Relaxed structures: F-43m BeSe(100) on Fm-3m SrO(100)

2 cells of BeSe(100) on 2 of SrO(100), with [001] along [001]; the film is strained by −0.1% and −0.1% in the plane and +0.1% along its normal. The learned potential PET-MAD placed the film on the substrate, for up to three pairs of terminations. DFT then relaxed up to 6 Å on each side of the interface, with the rest of the substrate held and the rest of the film rigid, and the same atoms of each slab alone.

The strained slab of F-43m BeSe(100) alone (14 Be and 14 Se atoms), relaxed in r2SCAN+rVV10:
28
Lattice="3.6408 3.6408 0 -3.6408 3.6408 0 0 0 28.8" pbc="T T F"
Be -1.802 5.463 6.535
Se -1.814 3.473 6.603
Se 1.824 3.812 6.601
Be -3.636 3.641 7.935
Be 0.007 3.638 7.938
Se 0.012 1.819 9.249
Se -0.002 5.461 9.248
Be -1.816 1.822 10.526
Be -1.816 5.462 10.537
Se -1.816 3.642 11.811
Se 1.825 3.642 11.811
Be -3.636 3.642 13.102
Be 0.004 3.642 13.102
Se 0.004 1.821 14.393
Se 0.004 5.462 14.393
Be -1.816 1.821 15.684
Be -1.816 5.462 15.684
Se -1.816 3.642 16.975
Se 1.825 3.642 16.975
Be -3.636 3.642 18.25
Be 0.004 3.643 18.261
Se 0.004 1.815 19.54
Se 0.004 5.47 19.541
Be -1.817 1.822 20.849
Be -1.817 5.461 20.85
Se -1.649 3.641 22.188
Se 1.652 3.642 22.186
Be 0 0.005 22.265

The interface (14 Be, 14 O, 14 Se and 14 Sr atoms), relaxed in r2SCAN+rVV10:
56
Lattice="3.6408 3.6408 0 -3.6408 3.6408 0 0 0 50.4" pbc="T T F"
Sr 0 0 6.858
Sr 0 3.641 6.858
O -1.822 5.457 6.929
O 1.819 5.457 6.929
O -0.001 0.001 9.409
Sr -1.82 1.822 9.408
Sr 1.821 1.822 9.408
O -0.001 3.642 9.409
Sr 0 0 11.99
O -1.82 1.82 11.99
O 1.82 1.82 11.99
Sr 0 3.641 11.99
O 0 0 14.564
Sr -1.82 1.82 14.564
Sr 1.82 1.82 14.564
O 0 3.641 14.564
Sr 0 0 17.138
O -1.82 1.82 17.138
O 1.82 1.82 17.138
Sr 0 3.641 17.138
O 0.001 3.639 19.733
Sr -1.82 5.458 19.712
Sr 1.822 5.458 19.711
O 0.001 7.275 19.735
O -1.806 1.814 22.187
O 1.809 1.814 22.187
Sr 0.002 3.634 22.276
Sr 0.002 7.275 22.278
Se 0.024 5.427 25.206
Be -1.324 5.415 26.77
Be 1.371 5.414 26.771
Se -1.796 3.594 27.927
Se 1.843 3.594 27.927
Be 0.023 3.569 29.232
Be 0.024 7.256 29.231
Se 0.023 1.771 30.526
Se 0.023 5.413 30.506
Be -1.798 5.414 31.803
Be 1.843 5.414 31.803
Se -1.798 3.593 33.093
Se 1.843 3.593 33.093
Be 0.023 3.593 34.384
Be 0.023 7.234 34.384
Se 0.023 1.773 35.675
Se 0.023 5.414 35.675
Be -1.798 5.414 36.966
Be 1.843 5.414 36.966
Se 1.843 3.594 38.234
Se -1.8 3.593 38.257
Be 0.048 3.594 39.527
Be -0.006 7.235 39.529
Se 0.021 1.775 40.828
Se 0.02 5.414 40.826
Be -1.801 2.244 41.988
Be -1.799 4.94 41.99
Se -1.802 3.591 43.538

The strained slab of F-43m BeSe(100) alone (14 Be and 14 Se atoms), relaxed in r2SCAN+rVV10:
28
Lattice="3.6408 3.6408 0 -3.6408 3.6408 0 0 0 32" pbc="T T F"
Se 0.025 5.4 6.833
Be -1.332 5.401 8.369
Be 1.38 5.401 8.37
Se -1.796 3.58 9.546
Se 1.845 3.581 9.546
Be 0.025 3.557 10.852
Be 0.025 7.249 10.852
Se 0.026 1.762 12.145
Se 0.026 5.403 12.125
Be -1.795 5.405 13.418
Be 1.846 5.405 13.418
Se -1.795 3.584 14.709
Se 1.846 3.584 14.709
Be 0.026 3.584 16
Be 0.026 7.225 16
Se 0.026 1.764 17.291
Se 0.026 5.405 17.291
Be -1.795 5.405 18.582
Be 1.846 5.405 18.582
Se -1.797 3.584 19.873
Se 1.846 3.585 19.85
Be 0.051 3.585 21.143
Be -0.002 7.226 21.144
Se 0.024 1.766 22.444
Se 0.023 5.405 22.442
Be -1.798 2.236 23.603
Be -1.796 4.931 23.605
Se -1.799 3.582 25.154
